Relaxed structures from a DFT study of these cases:
- an O vacancy with added N near the interface of amorphous Al2O3 on amorphous InGaZnO4
- an O vacancy near the interface of amorphous Al2O3 on amorphous InGaZnO4

They can include metastable forms and reference structures, such as a clean host or a free molecule. Learned potentials proposed many of the starting structures, and made any amorphous part.

A periodic cell (Al52Ga20In20NO157Zn20, charge +4, net moment 1 μB), relaxed in r2SCAN:
270
Lattice="11 0 0 0 11 0 0 0 25.6374" pbc="T T T"
O 7.559 9.456 0.239
O 0.278 9.904 0.2
Ga 8.281 3.65 0.293
In 2.56 3.925 0.494
Zn 6.904 0.232 0.581
O 5.679 7.174 0.615
Zn 3.532 0.576 0.657
O 9.037 5.223 0.981
Ga 5.705 5.292 1.017
In 3.581 7.467 1.047
In 9.425 9.041 0.961
In 10.98 6.113 1.117
O 1.413 7.705 1.11
O 5.91 3.188 1.207
O 3.86 5.338 1.368
Zn 10.898 2.903 1.62
O 3.33 9.887 1.628
O 0.413 0.982 1.709
O 3.102 2.201 1.697
O 8.993 2.593 1.692
Zn 1.465 9.629 1.767
O 0.931 4.431 2.191
O 5.893 0.265 2.346
O 9.653 7.483 2.449
O 8.876 10.448 2.506
Ga 5.825 2.091 2.612
O 6.444 5.612 2.783
Zn 8.462 5.733 2.777
Ga 10.408 0.298 3.036
O 4.336 7.73 3.06
O 0.442 9.728 3.446
Ga 2.872 2.109 3.479
In 4.271 9.882 3.456
Zn 8.844 2.821 3.603
O 1.078 6.745 3.675
Zn 4.971 4.753 3.823
O 4.646 2.72 3.927
Ga 10.732 7.97 3.866
O 7.118 1.956 4.013
Ga 1.328 4.895 3.955
In 7.43 10.806 3.957
O 9.361 4.575 4.146
Zn 2.882 7.172 4.21
In 6.092 7.347 4.221
O 3.004 0.47 4.38
O 10.051 1.393 4.46
O 1.665 3.024 4.476
O 3.223 5.238 4.513
O 5.988 9.457 4.533
O 7.993 7.053 4.966
Zn 1.498 10.166 5.036
O 2.957 8.91 5.086
O 6.264 4.454 5.361
Ga 5.934 2.664 5.513
O 10.642 8.261 5.665
In 8.39 5.147 5.843
O 8.331 10.265 5.838
Zn 0.328 3.053 5.871
O 0.882 5.039 5.854
O 5.101 6.892 6.047
Zn 3.614 0.829 6.19
In 2.88 4.299 6.409
In 9.72 0.681 6.461
O 6.904 1.594 6.642
O 4.283 2.546 6.616
In 8.739 8.248 6.583
O 0.678 10.832 6.649
Zn 0.359 6.683 6.676
In 3.935 8.331 6.85
O 9.828 2.729 7.025
O 4.518 10.428 7.107
Zn 5.753 5.561 7.318
O 9.522 6.369 7.387
O 1.673 2.984 7.538
O 1.813 7.81 7.542
In 6.739 10.697 7.515
O 7.488 4.619 7.627
Ga 0.917 9.44 7.823
O 7.216 8.712 7.9
O 4.11 4.742 8.037
In 7.901 2.666 8.258
O 8.571 0.588 8.392
Ga 4.356 2.903 8.588
O 10.264 9.101 8.64
In 0.151 3.252 8.829
O 4.286 8.447 8.95
Zn 8.418 5.643 8.971
Ga 4.077 10.345 8.987
O 2.114 9.968 9.182
O 3.705 1.197 9.259
O 6.095 2.623 9.255
O 6.048 6.195 9.287
Zn 2.375 7.839 9.531
O 9.245 3.753 9.626
O 5.891 10.514 9.62
O 0.134 1.35 9.705
In 6.367 8.244 9.736
In 9.796 10.86 9.87
Zn 1.925 0.754 9.986
Ga 10.094 7.904 10.131
Ga 4.703 5.364 10.228
O 8.456 7.062 10.287
O 3.916 3.673 10.358
O 0.684 7.094 10.38
Zn 5.508 1.338 10.5
O 3.29 6.563 10.696
O 0.793 3.975 10.883
O 9.955 9.373 11.313
N 8.278 0.788 11.428
Ga 2.521 3.255 11.482
In 9.805 3.309 11.603
O 2.199 1.495 11.759
In 1.512 5.956 11.921
O 5.917 8.564 11.942
O 3.365 9.371 11.882
O 5.506 5.946 11.955
Zn 7.587 6.233 11.983
Ga 4.306 7.572 11.969
O 7.751 -0.001 12.075
O 5.153 1.203 12.324
O 8.414 4.54 12.452
O 10.159 1.489 12.622
Zn 4.91 10.337 12.58
O 2.735 4.479 12.79
Ga 0.973 1.201 13.075
Ga 9.799 8.862 13.074
O 8.291 7.746 13.175
Ga 2.22 9.059 13.307
Zn 4.461 4.948 13.386
O 3.18 7.237 13.385
O 0.531 8.091 13.365
O 0.214 5.495 13.562
Ga 5.912 2.026 13.739
Ga 6.716 8.435 13.812
O 7.746 2.14 13.893
O 5.935 3.85 13.885
O 1.384 10.661 13.914
Al 7.799 4.006 14.05
O 6.195 10.159 14.131
O 0.989 2.595 14.241
Al 0.059 4.046 14.498
O 9.512 9.959 14.505
Al 0.503 6.859 14.678
In 9.246 1.067 14.835
O 9.403 3.735 14.949
O 7.477 5.559 14.991
O 3.053 9.155 15.028
O 5.691 7.575 15.172
O 4.147 5.662 15.326
Al 3.616 7.447 15.288
O 5.311 1.435 15.414
O 1.944 6.653 15.596
O 10.122 7.199 15.664
Al 1.919 10.356 15.692
Al 6.158 10.909 15.731
O 3.082 3.342 15.831
Al 5.85 5.662 15.798
Al 9.762 8.982 16.032
Al 1.423 2.478 16.097
O 0.737 4.269 16.113
Al 2.542 5.006 16.087
Al 8.537 6.462 16.147
O 7.827 0.21 16.266
O 2.227 0.95 16.26
O 8.111 8.28 16.272
O 10.526 1.85 16.391
O 0.408 9.621 16.365
Al 4.582 2.712 16.463
Al 9.645 3.418 16.785
O 5.733 4.073 16.75
O 5.46 9.711 16.797
Al 6.472 8.217 16.933
O 8.858 5.041 17.213
O 7.996 2.697 17.29
O 6.699 6.388 17.305
O 3.905 7.615 17.254
O 2.674 10.097 17.622
Al 7.221 4.229 17.674
Al 7.862 1.039 17.837
O 2.537 5.177 17.849
Al 4.138 9.255 17.86
O 4.251 1.884 17.956
O 1.506 2.536 18.044
Al 0.928 9.528 18.09
Al 2.597 0.99 18.154
Al 2.726 6.832 18.363
O 10.268 3.426 18.516
O 1.347 7.886 18.526
Al 1.16 4.272 18.634
O 10.163 9.045 18.573
O 6.425 0.458 18.654
Al 10.882 1.74 18.737
O 6.727 8.463 18.703
O 0.869 0.168 18.825
O 9.324 0.753 18.764
O 0.087 5.679 18.841
Al 9.432 4.995 19.222
Al 7.186 6.757 19.153
O 7.427 4.698 19.348
O 8.924 6.782 19.285
Al 10.679 7.374 19.257
Al 5.064 1.448 19.505
O 4.521 9.286 19.625
Al 9.458 10.24 19.679
Al 6.349 9.913 19.813
O 3.297 0.798 19.894
O 3.438 6.707 19.965
O 1.868 4.212 20.335
O 5.922 6.348 20.331
O 5.947 2.756 20.446
O 0.455 1.872 20.474
O 7.966 10.145 20.516
Al 0.976 0.147 20.733
Al 6.118 4.583 20.795
Al 4.832 7.718 20.751
O 2.025 9.685 20.819
O 5.539 0.298 20.902
O 9.758 4.67 20.942
O 0.089 7.406 20.983
Al 3.72 10.374 20.976
Al 2.938 5.437 21.076
O 10.431 10.339 21.092
Al 1.305 2.973 21.486
O 6.195 8.735 21.45
O 4.367 4.541 21.649
Al 6.577 1.625 21.806
Al 0.054 5.73 21.82
Al 1.638 8.121 21.757
O 3.61 8.262 21.994
Al 7.578 9.583 22.147
O 8.243 2.307 22.21
O 1.825 6.257 22.168
O 7.169 4.823 22.291
Al 8.843 4.145 22.376
O 1.002 0.416 22.542
O 2.691 2.428 22.503
O 0.452 3.96 22.634
O 3.842 10.893 22.771
Al 4.134 3.341 22.931
Al 10.598 10.202 22.874
O 6.997 0.086 23.018
O 9.049 9.039 22.998
O 5.595 2.357 23.133
O 9.793 5.879 23.108
Al 2.462 0.834 23.307
O 0.757 8.813 23.253
O 5.026 6.44 23.579
Al 4.156 7.918 23.616
Al 6.57 5.736 23.691
Al 9.282 7.413 23.745
Al 5.339 10.831 23.724
Al 8.684 1.673 23.821
O 9.987 0.503 24.177
O 9.293 3.487 24.173
O 7.587 7.125 24.202
O 5.378 9.124 24.229
Al 0.067 3.95 24.318
O 4.057 3.453 24.708
O 2.85 8.064 24.763
O 2.134 0.573 24.975
Al 5.715 2.639 25.019
Al 1.06 8.371 24.975
O 6.66 4.562 25.077
O 5.187 0.801 25.232
O 7.504 1.923 25.162
O 1.028 5.137 25.195
O 10.292 7.626 25.201
Al 6.558 8.204 25.173
O 0.535 2.596 25.358
Al 0.42 0.756 25.472

A periodic cell (Al52Ga20In20NO157Zn20, charge +3, net moment 2 μB), relaxed in r2SCAN:
270
Lattice="11 0 0 0 11 0 0 0 25.6374" pbc="T T T"
O 7.564 9.462 0.218
O 0.283 9.904 0.2
Ga 8.293 3.663 0.303
In 2.564 3.916 0.517
Zn 6.917 0.236 0.6
O 5.688 7.176 0.629
Zn 3.544 0.567 0.677
O 9.038 5.236 0.998
Ga 5.703 5.29 1.036
In 9.422 9.035 0.96
In 10.991 6.11 1.141
In 3.586 7.475 1.062
O 1.415 7.707 1.113
O 5.89 3.19 1.205
O 3.856 5.345 1.368
Zn 10.909 2.892 1.637
O 0.415 0.97 1.712
O 3.101 2.186 1.724
O 9.006 2.6 1.689
O 3.328 9.879 1.651
Zn 1.46 9.627 1.778
O 0.947 4.416 2.192
O 5.873 0.263 2.341
O 9.647 7.484 2.451
O 8.848 10.461 2.465
Ga 5.787 2.09 2.607
O 6.433 5.6 2.801
Zn 8.452 5.738 2.8
Ga 10.388 0.281 3.023
O 4.337 7.716 3.076
O 0.419 9.712 3.444
Ga 2.843 2.094 3.512
In 4.252 9.875 3.496
Zn 8.835 2.818 3.606
O 1.068 6.711 3.644
O 4.62 2.717 3.933
Zn 4.962 4.756 3.863
Ga 10.731 7.944 3.873
O 7.098 1.974 3.977
Ga 1.316 4.862 3.978
In 7.427 10.829 3.958
O 9.355 4.571 4.154
Zn 2.875 7.127 4.208
In 6.089 7.349 4.25
O 2.987 0.461 4.421
O 9.993 1.355 4.441
O 1.589 2.99 4.47
O 5.989 9.463 4.54
O 3.205 5.199 4.553
O 7.99 7.027 4.973
Zn 1.488 10.134 5.036
O 2.934 8.87 5.071
O 6.251 4.437 5.388
Ga 5.882 2.647 5.507
O 10.645 8.225 5.666
O 8.354 10.22 5.789
O 0.88 5.044 5.865
In 8.393 5.126 5.865
Zn 0.328 3.072 5.958
O 5.074 6.866 6.056
Zn 3.512 0.847 6.288
In 9.741 0.643 6.444
In 2.853 4.29 6.494
O 6.865 1.535 6.566
O 4.255 2.554 6.627
In 8.751 8.229 6.598
Zn 0.344 6.664 6.724
O 0.699 10.811 6.651
In 3.893 8.301 6.857
O 9.791 2.703 7.028
O 4.473 10.394 7.081
Zn 5.736 5.521 7.32
O 9.503 6.335 7.41
In 6.7 10.647 7.431
O 1.793 7.799 7.546
O 1.584 2.981 7.557
O 7.483 4.577 7.642
O 7.176 8.67 7.854
Ga 0.892 9.431 7.855
O 4.113 4.7 8.105
In 7.924 2.601 8.183
O 8.548 0.509 8.282
Ga 4.394 2.839 8.649
O 10.216 9.069 8.604
O 4.268 8.426 8.945
In 0.129 3.173 8.995
Zn 8.351 5.597 9.01
Ga 4.047 10.345 8.973
O 3.596 1.177 9.137
O 6.143 2.488 9.188
O 2.099 9.914 9.208
O 6.066 6.178 9.284
Zn 2.369 7.831 9.551
O 5.863 10.462 9.561
O 0.092 1.203 9.679
O 9.153 3.555 9.746
In 6.344 8.238 9.713
In 9.641 10.828 9.879
Zn 1.891 0.699 10.014
Ga 10.086 7.878 10.102
Ga 4.721 5.358 10.243
O 8.444 7.049 10.275
O 0.667 7.061 10.331
O 4.129 3.612 10.431
Zn 5.865 1.208 10.525
O 1.087 3.962 10.692
O 3.288 6.541 10.706
N 7.95 0.739 11.156
O 9.964 9.34 11.281
Ga 2.657 3.202 11.45
In 9.02 2.774 11.721
O 2.236 1.46 11.756
In 1.452 5.78 11.771
O 5.898 8.583 11.919
O 3.349 9.377 11.872
O 5.513 5.969 11.966
Zn 7.581 6.27 11.974
Ga 4.289 7.578 11.966
O 7.806 10.946 12.08
O 5.148 1.241 12.274
O 8.335 4.565 12.456
Zn 4.881 10.373 12.546
O 10.186 1.375 12.749
O 2.772 4.452 12.77
Ga 9.791 8.896 13.048
Ga 1.006 1.232 13.074
O 8.278 7.774 13.172
Ga 2.227 9.068 13.319
Zn 4.453 5.001 13.407
O 3.251 7.279 13.435
O 0.533 8.139 13.361
O 0.241 5.503 13.513
Ga 5.905 2.066 13.687
O 7.777 2.202 13.697
Ga 6.691 8.47 13.768
O 1.42 10.689 13.927
O 5.921 3.878 13.956
Al 7.77 4.089 14.077
O 6.151 10.184 14.112
O 1.029 2.622 14.241
Al 0.049 4.046 14.43
O 9.519 9.95 14.511
Al 0.531 6.864 14.612
In 9.272 1.066 14.766
O 9.387 3.747 14.925
O 7.481 5.607 15.024
O 3.066 9.186 15.054
O 5.729 7.616 15.199
Al 3.625 7.479 15.292
O 5.335 1.487 15.38
O 4.158 5.697 15.358
O 1.944 6.678 15.585
O 10.15 7.199 15.617
Al 1.926 10.387 15.687
Al 6.146 10.941 15.701
O 3.085 3.378 15.839
Al 5.854 5.714 15.833
Al 9.812 8.974 15.995
Al 1.425 2.504 16.076
O 0.706 4.288 16.081
Al 2.527 5.037 16.078
O 7.815 0.287 16.203
Al 8.576 6.494 16.151
O 2.238 0.978 16.267
O 8.173 8.299 16.333
O 10.531 1.868 16.375
Al 4.601 2.758 16.443
O 0.426 9.641 16.381
Al 9.683 3.455 16.761
O 5.747 4.113 16.774
O 5.487 9.751 16.805
Al 6.512 8.257 16.934
O 8.885 5.076 17.217
O 8.02 2.739 17.276
O 6.708 6.423 17.335
O 3.914 7.643 17.262
O 2.692 10.131 17.641
Al 7.248 4.265 17.674
Al 7.885 1.074 17.798
O 2.524 5.204 17.842
O 4.281 1.909 17.933
Al 4.155 9.282 17.855
O 1.517 2.563 18.04
Al 2.616 1.024 18.141
Al 0.946 9.553 18.102
Al 2.736 6.854 18.361
O 10.286 3.453 18.51
O 1.366 7.911 18.544
O 6.46 0.493 18.647
Al 1.164 4.293 18.641
O 10.194 9.069 18.615
O 9.336 0.773 18.745
Al 10.896 1.763 18.724
O 6.745 8.5 18.713
O 0.881 0.194 18.834
O 0.1 5.706 18.863
Al 9.445 5.019 19.228
Al 7.202 6.791 19.159
O 8.938 6.807 19.31
Al 10.694 7.403 19.278
O 7.449 4.72 19.355
Al 5.093 1.483 19.485
O 4.534 9.315 19.628
Al 9.47 10.272 19.684
Al 6.367 9.948 19.81
O 3.321 0.845 19.881
O 3.457 6.72 19.96
O 1.883 4.229 20.339
O 5.941 6.375 20.341
O 5.965 2.783 20.448
O 0.46 1.897 20.474
O 7.979 10.176 20.525
Al 0.981 0.173 20.739
Al 4.842 7.745 20.75
Al 6.138 4.607 20.797
O 2.049 9.721 20.834
O 5.552 0.329 20.889
O 9.776 4.679 20.946
O 0.107 7.429 21.002
Al 3.74 10.429 20.959
Al 2.953 5.455 21.076
O 10.438 10.37 21.103
Al 1.316 2.99 21.49
O 6.201 8.762 21.456
O 4.381 4.561 21.654
Al 6.585 1.647 21.811
Al 0.068 5.746 21.826
Al 1.659 8.143 21.766
O 3.615 8.249 22.003
Al 7.588 9.602 22.149
O 8.254 2.321 22.221
O 1.837 6.266 22.173
O 7.184 4.837 22.299
Al 8.861 4.163 22.383
O 2.704 2.443 22.506
O 1.012 0.442 22.55
O 0.462 3.971 22.643
O 3.859 10.912 22.764
Al 4.142 3.362 22.938
Al 10.61 10.219 22.881
O 6.995 0.098 23.019
O 9.058 9.051 23
O 5.607 2.383 23.136
O 9.795 5.892 23.103
Al 2.478 0.847 23.314
O 0.773 8.833 23.26
O 5.035 6.436 23.602
Al 4.158 7.91 23.624
Al 6.582 5.737 23.705
Al 9.287 7.424 23.746
Al 5.346 10.828 23.732
Al 8.695 1.688 23.833
O 9.995 0.514 24.182
O 9.308 3.498 24.184
O 7.593 7.131 24.206
O 5.374 9.122 24.233
Al 0.085 3.947 24.33
O 4.057 3.456 24.715
O 2.855 8.062 24.771
O 2.152 0.568 24.981
Al 5.718 2.642 25.025
Al 1.065 8.373 24.982
O 6.672 4.568 25.091
O 5.191 0.803 25.233
O 7.509 1.931 25.168
O 1.033 5.139 25.209
O 10.299 7.627 25.2
Al 6.557 8.205 25.177
O 0.555 2.591 25.365
Al 0.434 0.753 25.479

A periodic cell (Al52Ga20In20NO157Zn20, charge +3, net moment 2 μB), relaxed in r2SCAN:
270
Lattice="11 0 0 0 11 0 0 0 25.6374" pbc="T T T"
O 7.572 9.477 0.232
O 0.292 9.932 0.23
Ga 8.294 3.719 0.297
In 2.582 3.96 0.497
Zn 6.945 0.257 0.639
O 5.673 7.184 0.589
Zn 3.554 0.561 0.681
Ga 5.707 5.312 1.028
O 9.009 5.307 1.002
In 9.43 9.096 1.004
In 3.587 7.523 1.075
O 1.414 7.734 1.135
O 5.899 3.236 1.176
In 10.975 6.153 1.151
O 3.861 5.375 1.384
O 9.052 2.661 1.648
Zn 10.953 2.932 1.637
O 3.333 9.852 1.612
O 0.433 1.008 1.734
O 3.127 2.227 1.66
Zn 1.461 9.658 1.829
O 0.934 4.488 2.193
O 5.831 0.288 2.333
O 8.815 10.606 2.427
O 9.64 7.549 2.49
Ga 5.747 2.121 2.56
O 6.419 5.64 2.796
Zn 8.436 5.821 2.809
Ga 10.372 0.351 3.048
O 4.318 7.763 3.082
Ga 2.826 2.076 3.447
Zn 8.796 2.886 3.542
O 0.377 9.765 3.474
In 4.233 9.948 3.499
O 1.036 6.764 3.713
Zn 4.918 4.792 3.81
O 7.091 2.047 3.873
O 4.583 2.747 3.884
Ga 10.706 8.014 3.936
Ga 1.331 4.924 3.973
In 7.388 10.912 3.993
O 2.908 0.446 4.24
O 9.313 4.609 4.176
Zn 2.862 7.179 4.241
In 6.042 7.421 4.246
O 1.645 3.062 4.404
O 10.096 1.5 4.462
O 3.19 5.257 4.567
O 5.962 9.528 4.571
O 7.941 7.075 4.939
Zn 1.554 10.245 5.003
O 2.918 8.9 5.084
O 6.131 4.419 5.382
Ga 5.752 2.602 5.457
O 8.613 10.174 5.521
Zn 0.174 3.018 5.677
O 10.631 8.238 5.741
In 8.242 5.175 5.821
O 0.844 4.983 5.905
O 5.053 6.934 6.067
O 6.883 1.447 6.326
In 9.774 0.586 6.429
In 2.809 4.165 6.41
O 4.203 2.465 6.617
In 8.662 8.318 6.57
Zn 0.268 6.626 6.693
O 0.828 10.846 6.713
In 3.882 8.399 6.856
Zn 2.768 1.053 7.025
O 9.814 2.661 7.01
Zn 5.611 5.488 7.243
O 4.226 10.507 7.217
O 1.545 2.662 7.278
O 9.373 6.38 7.35
O 7.367 4.544 7.604
O 1.736 7.767 7.556
In 6.411 10.869 7.592
O 7.052 8.876 7.774
Ga 0.82 9.375 7.854
In 7.913 2.586 8.008
O 4.021 4.621 8.108
O 8.479 0.481 8.162
Ga 4.431 2.76 8.589
O 10.132 9.107 8.606
In 0.133 3.063 8.811
O 6.102 2.014 8.891
Zn 8.354 5.612 8.916
O 4.191 8.381 8.962
O 3.336 1.212 9.072
Ga 3.893 10.298 9.106
O 6.015 6.175 9.196
O 1.987 9.842 9.297
O 9.165 3.758 9.506
Zn 2.291 7.725 9.505
O 10.971 1.17 9.636
In 6.299 8.222 9.61
O 5.694 10.387 9.727
In 9.396 10.911 9.929
Zn 1.692 0.592 10.094
Ga 4.686 5.34 10.146
Ga 10.013 7.928 10.092
O 8.346 7.105 10.21
O 1.354 3.905 10.313
O 0.554 7.015 10.338
O 4.409 3.512 10.398
Zn 6.122 1.112 10.608
O 3.234 6.471 10.677
O 8.037 1.096 10.97
Ga 2.814 3.119 11.233
In 8.517 3.007 11.336
O 9.853 9.383 11.293
In 1.414 5.612 11.622
O 2.358 1.406 11.712
O 5.464 5.913 11.904
Zn 7.49 6.359 11.923
Ga 4.286 7.507 11.937
O 3.376 9.319 11.878
O 5.921 8.498 11.958
O 5.195 1.182 12.281
O 10.391 2.538 12.344
O 8.212 4.638 12.442
Zn 4.972 10.297 12.457
O 2.788 4.311 12.62
N 10.45 1.339 12.701
Ga 9.808 8.858 13.043
Ga 1.484 1.16 13.241
O 8.299 7.742 13.2
Ga 2.292 8.952 13.345
Zn 4.444 4.895 13.36
O 0.299 5.404 13.44
O 3.287 7.213 13.438
O 0.548 8.104 13.35
Ga 5.958 1.965 13.714
O 7.83 2.127 13.746
Ga 6.7 8.427 13.791
O 5.934 3.789 13.923
O 1.515 10.575 13.992
Al 7.782 4.034 14.071
O 6.245 10.173 14.104
O 1.097 2.524 14.306
Al 0.068 3.944 14.354
Al 0.56 6.775 14.543
O 9.566 9.944 14.507
In 9.223 1.017 14.915
O 9.415 3.712 14.904
O 7.484 5.539 15.033
O 3.123 9.097 15.091
O 5.752 7.563 15.215
O 4.177 5.618 15.339
Al 3.656 7.395 15.301
O 5.345 1.426 15.41
O 10.174 7.132 15.544
O 1.955 6.606 15.552
Al 6.151 10.879 15.721
Al 5.865 5.665 15.847
Al 1.997 10.28 15.78
O 3.098 3.324 15.865
O 0.698 4.226 16.04
Al 9.859 8.903 15.958
Al 1.444 2.457 16.137
Al 2.527 4.982 16.083
Al 8.609 6.438 16.113
O 7.808 0.212 16.277
O 2.249 0.916 16.288
O 8.219 8.24 16.326
O 10.547 1.832 16.403
O 0.448 9.569 16.412
Al 4.618 2.708 16.472
Al 9.736 3.458 16.751
O 5.768 4.061 16.784
O 5.497 9.68 16.808
Al 6.557 8.21 16.944
O 8.913 5.05 17.208
O 8.057 2.7 17.258
O 6.721 6.379 17.345
O 3.918 7.565 17.274
O 2.707 10.061 17.649
Al 7.281 4.228 17.669
Al 7.88 1.054 17.847
O 2.513 5.16 17.846
Al 4.174 9.204 17.869
O 4.278 1.866 17.962
O 1.53 2.531 18.055
Al 0.945 9.505 18.15
Al 2.624 0.973 18.176
Al 2.743 6.803 18.388
O 10.305 3.43 18.517
O 1.373 7.86 18.564
O 6.452 0.458 18.664
Al 10.899 1.735 18.74
Al 1.173 4.258 18.683
O 6.78 8.47 18.714
O 10.214 9.039 18.673
O 0.899 0.171 18.833
O 9.343 0.75 18.77
O 0.111 5.671 18.896
Al 7.219 6.758 19.163
Al 9.455 4.984 19.259
O 8.951 6.768 19.327
Al 10.7 7.367 19.311
O 7.48 4.667 19.354
Al 5.088 1.431 19.52
O 4.551 9.261 19.632
Al 9.474 10.249 19.716
Al 6.373 9.905 19.829
O 3.321 0.779 19.907
O 3.471 6.685 19.984
O 5.954 6.331 20.325
O 1.9 4.203 20.362
O 0.476 1.885 20.477
O 5.979 2.738 20.455
O 7.98 10.163 20.543
Al 0.996 0.16 20.751
Al 6.15 4.567 20.796
Al 4.865 7.698 20.776
O 2.024 9.683 20.822
O 5.556 0.28 20.909
O 9.789 4.655 20.976
O 0.103 7.407 21.033
Al 3.737 10.342 20.998
Al 2.965 5.43 21.104
O 10.442 10.38 21.125
Al 1.322 2.968 21.515
O 6.232 8.715 21.454
O 4.398 4.527 21.642
Al 6.603 1.609 21.826
Al 1.648 8.134 21.789
Al 0.079 5.732 21.862
O 3.633 8.304 21.992
O 8.263 2.31 22.239
O 1.859 6.268 22.188
Al 7.594 9.583 22.17
O 7.189 4.83 22.293
Al 8.855 4.151 22.402
O 2.718 2.43 22.512
O 1.03 0.441 22.551
O 0.494 3.978 22.661
O 3.861 10.9 22.784
Al 4.16 3.342 22.933
Al 10.616 10.23 22.903
O 7.002 0.083 23.026
O 9.073 9.057 23.013
O 5.615 2.355 23.136
O 9.808 5.897 23.132
Al 2.488 0.842 23.328
O 0.777 8.842 23.279
O 5.037 6.462 23.503
Al 4.162 7.933 23.624
Al 6.579 5.763 23.681
Al 9.297 7.435 23.771
Al 5.353 10.844 23.751
Al 8.712 1.7 23.86
O 10.013 0.528 24.196
O 9.319 3.512 24.187
O 7.59 7.155 24.188
O 5.384 9.133 24.236
Al 0.093 3.969 24.342
O 4.081 3.49 24.697
O 2.853 8.058 24.765
O 2.155 0.57 24.989
Al 5.729 2.653 25.021
Al 1.069 8.399 25.011
O 6.683 4.602 25.067
O 5.204 0.82 25.244
O 7.517 1.949 25.176
O 1.028 5.17 25.215
O 10.295 7.664 25.227
Al 6.573 8.227 25.182
O 0.575 2.611 25.362
Al 0.449 0.775 25.505
